Relaxed structures from a DFT study of V on Mo's site in Mo (Im-3m)

They can include metastable forms and reference structures, such as a clean host or a free molecule. Learned potentials proposed many of the starting structures, and made any amorphous part.

A periodic cell (Mo215V), relaxed in r2SCAN:
216
Lattice="-9.4532 9.4532 9.4532 9.4532 -9.4532 9.4532 9.4532 9.4532 -9.4532" pbc="T T T"
Mo 7.887 7.887 -7.887
Mo 6.305 6.305 -6.305
Mo 9.453 6.304 -6.304
Mo 6.304 9.453 -6.304
Mo 4.727 4.727 -4.727
Mo 7.878 4.728 -4.728
Mo 11.029 4.728 -4.728
Mo 4.728 7.878 -4.728
Mo 7.879 7.879 -4.729
Mo 4.728 11.029 -4.728
Mo 6.301 3.151 -3.151
Mo 9.453 3.151 -3.151
Mo 12.606 3.151 -3.151
Mo 3.151 6.301 -3.151
Mo 6.302 6.302 -3.152
Mo 9.453 6.303 -3.152
Mo 3.151 9.453 -3.151
Mo 6.303 9.453 -3.152
Mo 3.151 12.606 -3.151
Mo 3.148 3.148 -3.148
Mo 1.566 1.566 -1.566
Mo 4.724 1.575 -1.575
Mo 7.877 1.575 -1.575
Mo 11.029 1.575 -1.575
Mo 14.182 1.575 -1.575
Mo 1.575 4.724 -1.575
Mo 4.725 4.725 -1.575
Mo 7.877 4.727 -1.576
Mo 11.029 4.727 -1.576
Mo 1.575 7.877 -1.575
Mo 4.727 7.877 -1.576
Mo 7.878 7.878 -1.576
Mo 1.575 11.029 -1.575
Mo 4.727 11.029 -1.576
Mo 1.575 14.182 -1.575
V 0 0 0
Mo 3.135 0 0
Mo 6.299 0 0
Mo 9.453 0 0
Mo 12.607 0 0
Mo 15.771 0 0
Mo 0 3.135 0
Mo 3.149 3.149 0
Mo 6.301 3.151 0
Mo 9.453 3.151 0
Mo 12.605 3.151 0
Mo 0 6.299 0
Mo 3.151 6.301 0
Mo 6.302 6.302 0
Mo 9.453 6.302 0
Mo 0 9.453 0
Mo 3.151 9.453 0
Mo 6.302 9.453 0
Mo 0 12.607 0
Mo 3.151 12.605 0
Mo 0 15.771 0
Mo 1.566 -1.566 1.566
Mo 4.724 -1.575 1.575
Mo 7.877 -1.575 1.575
Mo 11.029 -1.575 1.575
Mo 14.182 -1.575 1.575
Mo -1.566 1.566 1.566
Mo 1.566 1.566 1.566
Mo 4.724 1.575 1.575
Mo 7.877 1.575 1.575
Mo 11.029 1.575 1.575
Mo 14.182 1.575 1.575
Mo -1.575 4.724 1.575
Mo 1.575 4.724 1.575
Mo 4.725 4.725 1.575
Mo 7.877 4.727 1.576
Mo 11.029 4.727 1.576
Mo -1.575 7.877 1.575
Mo 1.575 7.877 1.575
Mo 4.727 7.877 1.576
Mo 7.878 7.878 1.576
Mo -1.575 11.029 1.575
Mo 1.575 11.029 1.575
Mo 4.727 11.029 1.576
Mo -1.575 14.182 1.575
Mo 1.575 14.182 1.575
Mo 3.148 -3.148 3.148
Mo 0 0 3.135
Mo 3.149 0 3.149
Mo -3.148 3.148 3.148
Mo 0 3.149 3.149
Mo 3.148 3.148 3.148
Mo 6.301 -3.151 3.151
Mo 9.453 -3.151 3.151
Mo 12.606 -3.151 3.151
Mo 6.301 0 3.151
Mo 9.453 0 3.151
Mo 12.605 0 3.151
Mo 6.301 3.151 3.151
Mo 9.453 3.151 3.151
Mo 12.606 3.151 3.151
Mo -3.151 6.301 3.151
Mo 0 6.301 3.151
Mo 3.151 6.301 3.151
Mo 6.302 6.302 3.152
Mo 9.453 6.303 3.152
Mo -3.151 9.453 3.151
Mo 0 9.453 3.151
Mo 3.151 9.453 3.151
Mo 6.303 9.453 3.152
Mo -3.151 12.606 3.151
Mo 0 12.605 3.151
Mo 3.151 12.606 3.151
Mo 4.727 -4.727 4.727
Mo 7.878 -4.728 4.728
Mo 11.029 -4.728 4.728
Mo 1.575 -1.575 4.724
Mo 4.725 -1.575 4.725
Mo 7.877 -1.576 4.727
Mo 11.029 -1.576 4.727
Mo -1.575 1.575 4.724
Mo 1.575 1.575 4.724
Mo 4.725 1.575 4.725
Mo 7.877 1.576 4.727
Mo 11.029 1.576 4.727
Mo -4.727 4.727 4.727
Mo -1.575 4.725 4.725
Mo 1.575 4.725 4.725
Mo 4.727 4.727 4.727
Mo 7.878 4.728 4.728
Mo 11.029 4.728 4.728
Mo -4.728 7.878 4.728
Mo -1.576 7.877 4.727
Mo 1.576 7.877 4.727
Mo 4.728 7.878 4.728
Mo 7.879 7.879 4.729
Mo -4.728 11.029 4.728
Mo -1.576 11.029 4.727
Mo 1.576 11.029 4.727
Mo 4.728 11.029 4.728
Mo 6.305 -6.305 6.305
Mo 9.453 -6.304 6.304
Mo 3.151 -3.151 6.301
Mo 6.302 -3.152 6.302
Mo 9.453 -3.152 6.303
Mo 0 0 6.299
Mo 3.151 0 6.301
Mo 6.302 0 6.302
Mo 9.453 0 6.302
Mo -3.151 3.151 6.301
Mo 0 3.151 6.301
Mo 3.151 3.151 6.301
Mo 6.302 3.152 6.302
Mo 9.453 3.152 6.303
Mo -6.305 6.305 6.305
Mo -3.152 6.302 6.302
Mo 0 6.302 6.302
Mo 3.152 6.302 6.302
Mo 6.305 6.305 6.305
Mo 9.453 6.304 6.304
Mo -6.304 9.453 6.304
Mo -3.152 9.453 6.303
Mo 0 9.453 6.302
Mo 3.152 9.453 6.303
Mo 6.304 9.453 6.304
Mo 7.887 -7.887 7.887
Mo 4.728 -4.728 7.878
Mo 7.879 -4.729 7.879
Mo 1.575 -1.575 7.877
Mo 4.727 -1.576 7.877
Mo 7.878 -1.576 7.878
Mo -1.575 1.575 7.877
Mo 1.575 1.575 7.877
Mo 4.727 1.576 7.877
Mo 7.878 1.576 7.878
Mo -4.728 4.728 7.878
Mo -1.576 4.727 7.877
Mo 1.576 4.727 7.877
Mo 4.728 4.728 7.878
Mo 7.879 4.729 7.879
Mo -7.887 7.887 7.887
Mo -4.729 7.879 7.879
Mo -1.576 7.878 7.878
Mo 1.576 7.878 7.878
Mo 4.729 7.879 7.879
Mo 7.887 7.887 7.887
Mo 6.304 -6.304 9.453
Mo 3.151 -3.151 9.453
Mo 6.303 -3.152 9.453
Mo 0 0 9.453
Mo 3.151 0 9.453
Mo 6.302 0 9.453
Mo -3.151 3.151 9.453
Mo 0 3.151 9.453
Mo 3.151 3.151 9.453
Mo 6.303 3.152 9.453
Mo -6.304 6.304 9.453
Mo -3.152 6.303 9.453
Mo 0 6.302 9.453
Mo 3.152 6.303 9.453
Mo 6.304 6.304 9.453
Mo 4.728 -4.728 11.029
Mo 1.575 -1.575 11.029
Mo 4.727 -1.576 11.029
Mo -1.575 1.575 11.029
Mo 1.575 1.575 11.029
Mo 4.727 1.576 11.029
Mo -4.728 4.728 11.029
Mo -1.576 4.727 11.029
Mo 1.576 4.727 11.029
Mo 4.728 4.728 11.029
Mo 3.151 -3.151 12.606
Mo 0 0 12.607
Mo 3.151 0 12.605
Mo -3.151 3.151 12.606
Mo 0 3.151 12.605
Mo 3.151 3.151 12.606
Mo 1.575 -1.575 14.182
Mo -1.575 1.575 14.182
Mo 1.575 1.575 14.182
Mo 0 0 15.771
